Relaxed structures from a DFT study of interstitial H at the Σ5 (210)[001] symmetric tilt grain boundary in fluorite NiSi2

They can include metastable forms and reference structures, such as a clean host or a free molecule. Learned potentials proposed many of the starting structures, and made any amorphous part.

A periodic cell (HNi84Si168), relaxed in r2SCAN with the first 42 atoms held:
253
Lattice="10.7722 0 0 5.3861 12.0437 0 0 0 25.7388" pbc="T T T"
Si 12.147 4.046 0.102
Si 4.014 4.057 0.12
Ni 2.696 5.966 0.09
Si 9.455 10.068 0.102
Si 12.093 10.079 0.12
Ni 10.775 11.988 0.09
Si 9.263 4.115 0.163
Si 6.57 10.136 0.163
Si 6.797 3.93 0.279
Si 14.876 9.952 0.279
Ni 10.621 0.058 0.409
Ni 7.928 6.08 0.409
Si 1.195 1.73 1.262
Si 4.316 1.717 1.298
Si 9.155 1.817 1.287
Si 12.395 7.739 1.298
Si 6.462 7.84 1.287
Si 9.274 7.751 1.262
Ni 6.696 1.787 1.36
Ni 4.003 7.809 1.36
Ni 10.716 3.628 1.915
Ni 8.023 9.65 1.915
Ni 5.268 3.761 1.99
Ni 13.347 9.783 1.99
Si 3.988 5.501 23.761
Si 6.817 5.533 23.784
Si 9.336 5.643 23.813
Si 12.13 5.596 23.805
Si 12.068 11.523 23.761
Si 9.437 11.618 23.805
Si 14.896 11.555 23.784
Si 6.643 11.665 23.813
Ni 5.478 3.757 24.126
Ni 10.667 3.772 24.136
Ni 7.974 9.794 24.136
Ni 13.557 9.779 24.126
Si 9.615 1.795 24.716
Si 6.922 7.817 24.716
Si 6.573 1.77 24.83
Si 3.88 7.792 24.83
Si 2.765 2.062 25.245
Si 10.844 8.084 25.245
Si 12.139 5.442 2.305
Si 3.982 5.639 2.288
Si 9.446 11.465 2.3
Si 12.062 11.663 2.285
Si 6.721 5.471 2.421
Si 9.371 5.471 2.356
Si 6.679 11.494 2.355
Si 14.799 11.494 2.421
Ni 2.702 1.208 3.009
Ni 10.779 7.228 3.012
Ni 8.15 1.216 3.216
Ni 5.457 7.233 3.216
Si 6.714 2.991 3.596
Si 12.114 3.007 3.641
Si 9.418 9.026 3.641
Si 14.796 9.011 3.591
Si 4.01 3.027 3.69
Si 9.45 3.015 3.73
Si 6.755 9.033 3.728
Si 12.09 9.045 3.687
Ni 2.656 4.863 4.143
Ni 10.735 10.886 4.135
Ni 8.101 4.838 4.196
Ni 5.41 10.86 4.192
Si 1.386 0.584 4.827
Si 4.026 0.606 4.823
Si 9.463 6.603 4.832
Si 12.103 6.624 4.828
Si 6.724 0.578 4.866
Si 9.463 0.574 4.893
Si 4.038 6.594 4.871
Si 6.763 6.591 4.899
Ni 5.378 2.38 5.484
Ni 10.834 2.377 5.489
Ni 8.132 8.392 5.489
Ni 13.464 8.395 5.474
Si 4.023 4.209 5.988
Si 6.745 4.181 5.994
Si 9.453 4.196 6.003
Si 12.148 4.216 5.996
Si 6.76 10.216 5.998
Si 9.45 10.235 5.979
Si 12.11 10.23 5.966
Si 14.824 10.198 5.983
Ni 10.796 5.986 6.639
Ni 8.105 12.01 6.63
Ni 5.385 5.955 6.672
Ni 13.463 11.98 6.657
Si 9.443 1.727 7.231
Si 6.75 7.748 7.245
Si 1.377 1.749 7.251
Si 6.74 1.75 7.272
Si 4.062 1.767 7.289
Si 4.043 7.767 7.275
Si 9.449 7.764 7.252
Si 12.15 7.776 7.277
Ni 5.417 9.583 7.749
Ni 10.789 9.598 7.728
Ni 2.701 3.588 7.776
Ni 8.113 3.564 7.754
Si 9.456 5.357 8.426
Si 12.126 5.37 8.442
Si 14.798 11.312 8.437
Si 6.78 11.362 8.411
Si 9.47 11.391 8.402
Si 4.072 5.339 8.498
Si 6.733 5.316 8.464
Si 12.128 11.355 8.461
Ni 10.776 1.075 9.016
Ni 8.089 7.11 9.028
Ni 5.412 1.125 9.078
Ni 13.487 7.131 9.081
Si 9.464 2.936 9.534
Si 6.78 8.95 9.54
Si 9.453 8.954 9.53
Si 6.769 2.949 9.639
Si 1.331 2.956 9.558
Si 4.046 2.975 9.643
Si 4.082 8.96 9.636
Si 12.092 8.961 9.608
Ni 10.782 4.75 10.25
Ni 8.174 10.739 10.191
Ni 13.441 10.699 10.215
Ni 5.422 4.727 10.27
Si 9.376 0.445 10.742
Si 1.351 0.465 10.79
Si 6.721 0.416 10.939
Si 4.095 0.518 10.883
Si 6.814 6.423 10.938
Si 4.041 6.469 10.938
Si 9.334 6.506 10.917
Si 12.186 6.525 10.902
Ni 2.606 2.26 11.256
Ni 8.18 2.27 11.271
Ni 5.508 8.314 11.278
Ni 10.688 8.261 11.26
Si 9.218 4.239 11.85
Si 6.608 10.309 11.83
Si 12.28 4.235 11.967
Si 9.601 10.262 11.954
H 15.313 11.852 12.096
Si 5.308 3.957 12.376
Si 13.369 9.962 12.356
Ni 5.387 0.052 12.964
Si 4.065 1.959 12.993
Si 6.704 1.978 12.977
Ni 13.472 6.067 12.975
Si 6.909 7.935 13.042
Si 4.008 8.002 12.974
Si 12.152 7.974 12.995
Si 9.567 1.999 13.073
Si 9.36 8.104 13.145
Si 1.295 2.062 13.157
Ni 8.24 5.949 13.296
Ni 5.501 12.039 13.544
Si 6.864 4.3 14.142
Si 9.689 4.211 14.172
Ni 12.143 4.214 14.23
Si 3.766 4.299 14.174
Si 6.969 10.242 14.171
Ni 9.464 10.255 14.228
Si 11.839 10.318 14.169
Si 14.919 10.302 14.166
Ni 8.099 2.415 14.819
Ni 5.441 8.419 14.782
Ni 2.826 2.268 14.873
Ni 10.886 8.274 14.857
Si 4.093 0.376 15.159
Si 6.705 0.578 15.182
Si 12.171 6.392 15.16
Si 4.015 6.601 15.174
Si 6.783 6.573 15.229
Si 9.441 0.575 15.297
Si 9.439 6.571 15.305
Si 1.388 0.572 15.376
Ni 5.369 4.826 15.894
Ni 13.432 10.831 15.903
Ni 10.699 4.8 16.101
Ni 8.021 10.814 16.101
Si 1.361 3.025 16.474
Si 6.719 3.027 16.537
Si 9.447 9.04 16.474
Si 14.812 9.037 16.517
Si 4.075 3.001 16.575
Si 9.398 3.003 16.621
Si 6.706 9.025 16.606
Si 12.132 9.011 16.57
Ni 5.417 1.154 17.02
Ni 13.496 7.18 17.009
Ni 10.748 1.19 17.117
Ni 8.054 7.2 17.07
Si 4.048 5.42 17.707
Si 6.694 5.435 17.711
Si 12.12 11.432 17.716
Si 14.772 11.455 17.71
Si 9.386 5.442 17.78
Si 12.124 5.442 17.75
Si 6.697 11.461 17.779
Si 9.434 11.459 17.757
Ni 2.701 3.639 18.359
Ni 8.014 3.641 18.382
Ni 5.321 9.661 18.369
Ni 10.775 9.653 18.368
Si 1.339 1.841 18.891
Si 4.05 1.803 18.862
Si 6.702 1.796 18.875
Si 9.394 1.827 18.903
Si 4.007 7.818 18.87
Si 6.705 7.842 18.879
Si 12.132 7.824 18.859
Si 9.41 7.854 18.871
Ni 8.056 0.027 19.513
Ni 2.693 0.056 19.546
Ni 5.363 6.052 19.512
Ni 10.773 6.079 19.544
Si 6.698 4.267 20.146
Si 9.41 4.288 20.125
Si 6.714 10.308 20.12
Si 14.781 10.286 20.141
Si 4.019 4.253 20.164
Si 12.115 4.269 20.151
Si 9.42 10.289 20.153
Si 12.097 10.271 20.165
Ni 5.37 2.419 20.645
Ni 10.744 2.457 20.645
Ni 13.451 8.44 20.643
Ni 8.047 8.472 20.63
Si 6.723 0.642 21.313
Si 1.346 0.701 21.338
Si 9.4 0.661 21.301
Si 4.032 6.665 21.312
Si 6.704 6.683 21.301
Si 9.425 6.723 21.337
Si 4.005 0.673 21.372
Si 12.083 6.697 21.371
Ni 8.07 4.928 21.903
Ni 5.378 10.948 21.902
Ni 2.676 4.903 21.95
Ni 10.755 10.923 21.952
Si 6.743 3.057 22.427
Si 9.392 3.101 22.418
Si 6.7 9.12 22.413
Si 14.822 9.078 22.427
Si 4.039 3.051 22.513
Si 12.079 3.088 22.515
Si 9.383 9.107 22.509
Si 12.12 9.071 22.512
Ni 2.654 1.31 23.137
Ni 8.068 1.268 23.111
Ni 5.376 7.29 23.113
Ni 10.732 7.332 23.137

A periodic cell (HNi84Si168), relaxed in r2SCAN with the first 42 atoms held:
253
Lattice="10.7722 0 0 5.3861 12.0437 0 0 0 25.7388" pbc="T T T"
Si 12.147 4.046 0.102
Si 4.014 4.057 0.12
Ni 2.696 5.966 0.09
Si 9.455 10.068 0.102
Si 12.093 10.079 0.12
Ni 10.775 11.988 0.09
Si 9.263 4.115 0.163
Si 6.57 10.136 0.163
Si 6.797 3.93 0.279
Si 14.876 9.952 0.279
Ni 10.621 0.058 0.409
Ni 7.928 6.08 0.409
Si 1.195 1.73 1.262
Si 4.316 1.717 1.298
Si 9.155 1.817 1.287
Si 12.395 7.739 1.298
Si 6.462 7.84 1.287
Si 9.274 7.751 1.262
Ni 6.696 1.787 1.36
Ni 4.003 7.809 1.36
Ni 10.716 3.628 1.915
Ni 8.023 9.65 1.915
Ni 5.268 3.761 1.99
Ni 13.347 9.783 1.99
Si 3.988 5.501 23.761
Si 6.817 5.533 23.784
Si 9.336 5.643 23.813
Si 12.13 5.596 23.805
Si 12.068 11.523 23.761
Si 9.437 11.618 23.805
Si 14.896 11.555 23.784
Si 6.643 11.665 23.813
Ni 5.478 3.757 24.126
Ni 10.667 3.772 24.136
Ni 7.974 9.794 24.136
Ni 13.557 9.779 24.126
Si 9.615 1.795 24.716
Si 6.922 7.817 24.716
Si 6.573 1.77 24.83
Si 3.88 7.792 24.83
Si 2.765 2.062 25.245
Si 10.844 8.084 25.245
Si 12.139 5.444 2.3
Si 3.983 5.641 2.285
Si 9.446 11.465 2.305
Si 12.061 11.661 2.288
Si 6.719 5.473 2.421
Si 9.373 5.473 2.355
Si 6.678 11.493 2.356
Si 14.8 11.494 2.421
Ni 2.7 1.207 3.012
Ni 10.781 7.231 3.009
Ni 8.15 1.213 3.216
Ni 5.457 7.239 3.216
Si 6.718 2.99 3.591
Si 12.111 3.006 3.642
Si 9.421 9.03 3.641
Si 14.793 9.014 3.596
Si 4.01 3.025 3.688
Si 9.448 3.013 3.728
Si 6.757 9.038 3.731
Si 12.089 9.05 3.69
Ni 2.656 4.866 4.135
Ni 10.735 10.886 4.144
Ni 8.104 4.839 4.192
Ni 5.408 10.861 4.196
Si 1.384 0.583 4.832
Si 4.025 0.604 4.827
Si 9.465 6.608 4.827
Si 12.106 6.63 4.823
Si 6.731 0.574 4.871
Si 9.457 0.572 4.899
Si 4.031 6.602 4.866
Si 6.77 6.598 4.893
Ni 5.386 2.376 5.474
Ni 10.825 2.373 5.489
Ni 8.141 8.402 5.489
Ni 13.457 8.404 5.484
Si 4.032 4.211 5.966
Si 6.745 4.18 5.983
Si 9.454 4.197 5.998
Si 12.143 4.216 5.98
Si 6.76 10.221 6.003
Si 9.455 10.241 5.997
Si 12.102 10.234 5.988
Si 14.824 10.206 5.994
Ni 10.798 5.992 6.63
Ni 8.103 12.011 6.639
Ni 5.384 5.961 6.657
Ni 13.464 11.98 6.672
Si 9.443 1.73 7.245
Si 6.75 7.752 7.231
Si 1.37 1.746 7.252
Si 6.737 1.748 7.275
Si 4.072 1.758 7.277
Si 4.047 7.775 7.273
Si 9.456 7.774 7.251
Si 12.141 7.793 7.289
Ni 2.711 3.58 7.727
Ni 8.11 3.565 7.749
Ni 5.42 9.589 7.754
Ni 10.78 9.614 7.776
Si 6.719 5.294 8.437
Si 9.473 5.344 8.412
Si 12.164 5.373 8.402
Si 6.763 11.382 8.426
Si 9.434 11.396 8.442
Si 4.048 5.337 8.461
Si 14.812 11.341 8.465
Si 12.151 11.364 8.498
Ni 10.782 1.092 9.028
Ni 8.083 7.101 9.016
Ni 5.408 1.114 9.08
Ni 13.492 7.151 9.078
Si 1.375 2.936 9.529
Si 9.474 2.932 9.54
Si 6.772 8.962 9.534
Si 4.013 2.944 9.607
Si 6.776 2.942 9.635
Si 4.076 8.976 9.639
Si 9.41 8.983 9.559
Si 12.125 9.001 9.643
Ni 5.363 4.681 10.214
Ni 10.87 4.721 10.19
Ni 8.089 10.777 10.25
Ni 13.501 10.753 10.27
Si 6.682 6.472 10.74
Si 9.432 6.49 10.789
Si 9.507 0.406 10.938
Si 1.256 0.49 10.918
Si 4.108 0.508 10.902
Si 6.735 0.452 10.938
Si 4.031 6.443 10.94
Si 12.175 6.545 10.883
Ni 2.611 2.244 11.261
Ni 8.202 2.296 11.278
Ni 5.487 8.298 11.271
Ni 10.684 8.285 11.256
Si 9.299 4.294 11.827
Si 6.524 10.267 11.85
Si 12.297 4.246 11.953
Si 9.587 10.262 11.967
H 7.228 5.843 12.095
Si 5.292 3.948 12.356
Si 13.388 9.984 12.376
Ni 5.393 0.05 12.973
Si 9.604 1.919 13.042
Si 4.075 1.958 12.995
Si 6.701 1.985 12.974
Ni 13.468 6.08 12.963
Si 4.012 8.006 12.977
Si 12.145 7.987 12.993
Si 1.281 2.087 13.145
Si 6.872 8.029 13.075
Si 9.377 8.091 13.159
Ni 5.549 11.976 13.299
Ni 8.192 6.033 13.552
Si 14.942 10.328 14.143
Si 9.659 4.23 14.169
Ni 12.157 4.239 14.227
Si 3.761 4.302 14.168
Si 6.841 4.289 14.166
Si 6.997 10.238 14.172
Ni 9.451 10.241 14.23
Si 11.847 10.327 14.175
Ni 8.134 2.405 14.781
Ni 5.404 8.444 14.82
Ni 2.808 2.259 14.856
Ni 10.908 8.296 14.874
Si 4.093 0.375 15.16
Si 6.709 0.586 15.174
Si 9.477 0.559 15.229
Si 12.173 6.404 15.159
Si 4.013 6.605 15.182
Si 1.361 0.555 15.306
Si 6.745 6.605 15.3
Si 9.469 6.601 15.378
Ni 5.353 4.815 15.904
Ni 13.449 10.856 15.895
Ni 10.714 4.798 16.1
Ni 8.007 10.827 16.101
Si 1.368 3.023 16.473
Si 6.733 3.021 16.517
Si 9.441 9.052 16.474
Si 14.798 9.055 16.539
Si 4.054 2.995 16.57
Si 9.4 3.009 16.605
Si 6.706 9.03 16.622
Si 12.156 9.029 16.576
Ni 5.417 1.163 17.009
Ni 13.496 7.181 17.021
Ni 10.748 1.184 17.071
Ni 8.055 7.217 17.118
Si 4.04 5.414 17.716
Si 6.694 5.438 17.71
Si 12.127 11.447 17.707
Si 14.774 11.462 17.712
Si 9.39 5.444 17.779
Si 12.127 5.442 17.756
Si 6.693 11.469 17.78
Si 9.432 11.469 17.751
Ni 2.697 3.635 18.368
Ni 8.015 3.643 18.369
Ni 5.321 9.668 18.383
Ni 10.781 9.665 18.36
Si 1.332 1.836 18.871
Si 4.053 1.806 18.859
Si 6.701 1.801 18.87
Si 9.398 1.824 18.879
Si 4.01 7.822 18.875
Si 12.129 7.829 18.862
Si 6.701 7.853 18.904
Si 9.419 7.867 18.892
Ni 8.056 0.034 19.512
Ni 2.694 0.061 19.544
Ni 5.363 6.052 19.513
Ni 10.772 6.081 19.546
Si 6.702 4.267 20.141
Si 9.407 4.289 20.12
Si 6.718 10.313 20.125
Si 14.776 10.292 20.146
Si 4.018 4.253 20.165
Si 12.113 4.27 20.153
Si 9.422 10.294 20.152
Si 12.1 10.277 20.164
Ni 5.372 2.421 20.643
Ni 10.74 2.453 20.63
Ni 13.449 8.443 20.645
Ni 8.052 8.482 20.646
Si 6.725 0.646 21.312
Si 1.346 0.704 21.337
Si 9.398 0.664 21.301
Si 4.03 6.666 21.313
Si 6.707 6.685 21.301
Si 9.425 6.725 21.338
Si 4.005 0.677 21.371
Si 12.085 6.697 21.372
Ni 8.071 4.927 21.902
Ni 5.377 10.952 21.903
Ni 2.676 4.902 21.952
Ni 10.756 10.926 21.95
Si 6.743 3.058 22.427
Si 9.393 3.1 22.413
Si 6.698 9.124 22.418
Si 14.822 9.08 22.427
Si 4.04 3.051 22.512
Si 12.077 3.086 22.509
Si 9.387 9.111 22.515
Si 12.118 9.073 22.513
Ni 2.653 1.31 23.137
Ni 8.069 1.27 23.113
Ni 5.375 7.29 23.111
Ni 10.733 7.332 23.137

A periodic cell (HNi84Si168), relaxed in r2SCAN with the first 42 atoms held:
253
Lattice="10.7722 0 0 5.3861 12.0437 0 0 0 25.7388" pbc="T T T"
Si 12.147 4.046 0.102
Si 4.014 4.057 0.12
Ni 2.696 5.966 0.09
Si 9.455 10.068 0.102
Si 12.093 10.079 0.12
Ni 10.775 11.988 0.09
Si 9.263 4.115 0.163
Si 6.57 10.136 0.163
Si 6.797 3.93 0.279
Si 14.876 9.952 0.279
Ni 10.621 0.058 0.409
Ni 7.928 6.08 0.409
Si 1.195 1.73 1.262
Si 4.316 1.717 1.298
Si 9.155 1.817 1.287
Si 12.395 7.739 1.298
Si 6.462 7.84 1.287
Si 9.274 7.751 1.262
Ni 6.696 1.787 1.36
Ni 4.003 7.809 1.36
Ni 10.716 3.628 1.915
Ni 8.023 9.65 1.915
Ni 5.268 3.761 1.99
Ni 13.347 9.783 1.99
Si 3.988 5.501 23.761
Si 6.817 5.533 23.784
Si 9.336 5.643 23.813
Si 12.13 5.596 23.805
Si 12.068 11.523 23.761
Si 9.437 11.618 23.805
Si 14.896 11.555 23.784
Si 6.643 11.665 23.813
Ni 5.478 3.757 24.126
Ni 10.667 3.772 24.136
Ni 7.974 9.794 24.136
Ni 13.557 9.779 24.126
Si 9.615 1.795 24.716
Si 6.922 7.817 24.716
Si 6.573 1.77 24.83
Si 3.88 7.792 24.83
Si 2.765 2.062 25.245
Si 10.844 8.084 25.245
Si 12.136 5.445 2.306
Si 3.982 5.64 2.29
Si 9.444 11.467 2.304
Si 12.061 11.663 2.288
Si 6.719 5.473 2.424
Si 9.37 5.472 2.358
Si 6.676 11.494 2.357
Si 14.797 11.496 2.422
Ni 2.697 1.209 3.014
Ni 10.776 7.231 3.012
Ni 8.15 1.217 3.22
Ni 5.456 7.239 3.221
Si 6.713 2.993 3.594
Si 12.109 3.008 3.648
Si 9.417 9.03 3.645
Si 14.79 9.014 3.597
Si 4.004 3.03 3.688
Si 9.45 3.016 3.736
Si 6.755 9.039 3.733
Si 12.084 9.051 3.689
Ni 2.652 4.867 4.145
Ni 10.732 10.89 4.14
Ni 8.1 4.839 4.199
Ni 5.404 10.862 4.197
Si 1.379 0.586 4.834
Si 4.019 0.608 4.83
Si 9.459 6.608 4.834
Si 12.096 6.628 4.83
Si 6.723 0.581 4.872
Si 9.457 0.577 4.904
Si 4.03 6.601 4.874
Si 6.766 6.598 4.902
Ni 5.372 2.386 5.475
Ni 10.83 2.378 5.503
Ni 8.137 8.401 5.499
Ni 13.448 8.402 5.482
Si 4.02 4.216 5.985
Si 6.739 4.184 5.995
Si 9.446 4.198 6.01
Si 12.143 4.223 6
Si 6.753 10.22 6.004
Si 9.451 10.244 5.994
Si 12.099 10.239 5.981
Si 14.811 10.207 5.99
Ni 10.786 5.99 6.64
Ni 8.095 12.01 6.64
Ni 5.383 5.963 6.671
Ni 13.457 11.986 6.673
Si 6.745 7.755 7.244
Si 9.437 1.732 7.251
Si 1.371 1.753 7.271
Si 4.052 1.771 7.275
Si 6.727 1.755 7.266
Si 4.032 7.769 7.272
Si 9.45 7.774 7.267
Si 12.135 7.786 7.288
Ni 5.4 9.586 7.746
Ni 2.704 3.597 7.773
Ni 8.101 3.567 7.762
Ni 10.783 9.619 7.767
Si 9.444 5.363 8.429
Si 12.119 5.376 8.438
Si 6.737 11.378 8.414
Si 9.428 11.39 8.435
Si 4.073 5.343 8.499
Si 6.726 5.321 8.466
Si 14.807 11.34 8.463
Si 12.146 11.361 8.497
Ni 10.775 1.096 9.041
Ni 8.081 7.121 9.035
Ni 5.39 1.121 9.062
Ni 13.479 7.132 9.08
Si 9.454 2.93 9.545
Si 6.74 8.937 9.532
Si 6.768 2.934 9.638
Si 4.03 2.972 9.64
Si 12.093 2.979 9.553
Si 4.074 8.95 9.629
Si 9.413 8.984 9.551
Si 12.119 8.982 9.631
Ni 10.775 4.767 10.246
Ni 8.057 10.767 10.223
Ni 5.422 4.703 10.269
Ni 13.506 10.727 10.265
Si 4.002 0.559 10.824
Si 1.262 0.496 10.921
Si 6.758 0.474 10.863
Si 4.024 6.433 10.944
Si 6.811 6.4 10.941
Si 9.324 6.502 10.926
Si 12.181 6.538 10.905
Si 9.506 0.376 10.95
Ni 2.578 2.292 11.259
Ni 8.187 2.256 11.274
Ni 5.475 8.261 11.264
Ni 10.678 8.265 11.253
Si 6.49 10.246 11.838
H 10.984 10.669 11.783
Si 9.233 4.226 11.853
Si 12.269 4.259 11.971
Si 9.403 10.222 11.978
Si 5.322 3.92 12.372
Si 13.411 9.973 12.397
Ni 10.739 12.006 12.725
Si 4.081 1.914 12.978
Si 6.686 1.919 12.98
Si 9.596 1.901 13.034
Ni 13.466 6.079 12.983
Si 6.894 7.932 13.027
Si 4.017 7.989 12.979
Si 12.151 7.982 12.991
Si 9.366 8.091 13.148
Si 1.277 2.09 13.155
Ni 8.233 5.967 13.284
Ni 5.543 11.973 13.252
Si 6.89 4.28 14.126
Si 7.016 10.218 14.143
Si 14.98 10.309 14.142
Si 9.714 4.195 14.152
Ni 12.169 4.223 14.238
Si 3.772 4.293 14.157
Ni 9.47 10.268 14.247
Si 11.838 10.353 14.198
Ni 2.833 2.24 14.85
Ni 8.143 2.384 14.782
Ni 5.45 8.41 14.786
Ni 10.891 8.285 14.854
Si 4.105 0.361 15.184
Si 9.496 0.545 15.228
Si 6.745 0.578 15.233
Si 12.179 6.402 15.159
Si 4.027 6.59 15.173
Si 6.791 6.563 15.224
Si 1.367 0.538 15.286
Si 9.445 6.566 15.298
Ni 5.385 4.807 15.879
Ni 13.478 10.83 15.895
Ni 10.707 4.799 16.09
Ni 8.004 10.813 16.093
Si 1.382 3.023 16.459
Si 6.748 3.016 16.517
Si 4.056 9.025 16.52
Si 9.446 9.043 16.47
Si 4.073 2.993 16.562
Si 9.408 3.001 16.605
Si 6.711 9.016 16.608
Si 12.159 9.009 16.558
Ni 5.428 1.16 17.028
Ni 13.508 7.17 17.01
Ni 10.763 1.179 17.064
Ni 8.062 7.191 17.069
Si 4.063 5.409 17.697
Si 6.7 5.428 17.703
Si 12.13 5.438 17.745
Si 12.143 11.434 17.709
Si 9.434 11.46 17.747
Si 14.789 11.454 17.713
Si 9.397 5.437 17.774
Si 6.701 11.46 17.776
Ni 2.709 3.636 18.355
Ni 8.024 3.636 18.372
Ni 5.331 9.656 18.376
Ni 10.788 9.656 18.351
Si 1.343 1.834 18.864
Si 4.058 1.804 18.862
Si 6.71 1.799 18.88
Si 9.41 1.817 18.876
Si 4.014 7.815 18.87
Si 6.714 7.836 18.878
Si 12.14 7.822 18.853
Si 9.421 7.854 18.865
Ni 8.066 0.027 19.512
Ni 2.699 0.055 19.541
Ni 5.37 6.046 19.508
Ni 10.778 6.078 19.541
Si 6.707 4.262 20.139
Si 9.415 4.287 20.117
Si 12.122 4.268 20.145
Si 6.721 10.308 20.12
Si 9.43 10.288 20.145
Si 14.787 10.284 20.141
Si 4.022 4.251 20.162
Si 12.102 10.271 20.16
Ni 5.374 2.42 20.648
Ni 10.75 2.451 20.626
Ni 13.453 8.439 20.642
Ni 8.057 8.472 20.627
Si 6.729 0.642 21.31
Si 1.351 0.699 21.334
Si 9.404 0.661 21.3
Si 4.036 6.662 21.308
Si 6.71 6.681 21.297
Si 9.431 6.721 21.334
Si 4.007 0.674 21.37
Si 12.086 6.696 21.369
Ni 2.678 4.902 21.95
Ni 8.074 4.925 21.9
Ni 5.381 10.947 21.903
Ni 10.758 10.924 21.948
Si 6.745 3.058 22.428
Si 9.398 3.097 22.41
Si 6.705 9.118 22.41
Si 14.823 9.078 22.426
Si 4.041 3.05 22.512
Si 12.079 3.086 22.508
Si 9.387 9.108 22.508
Si 12.121 9.07 22.509
Ni 2.654 1.309 23.136
Ni 8.071 1.268 23.111
Ni 5.378 7.29 23.11
Ni 10.734 7.331 23.136
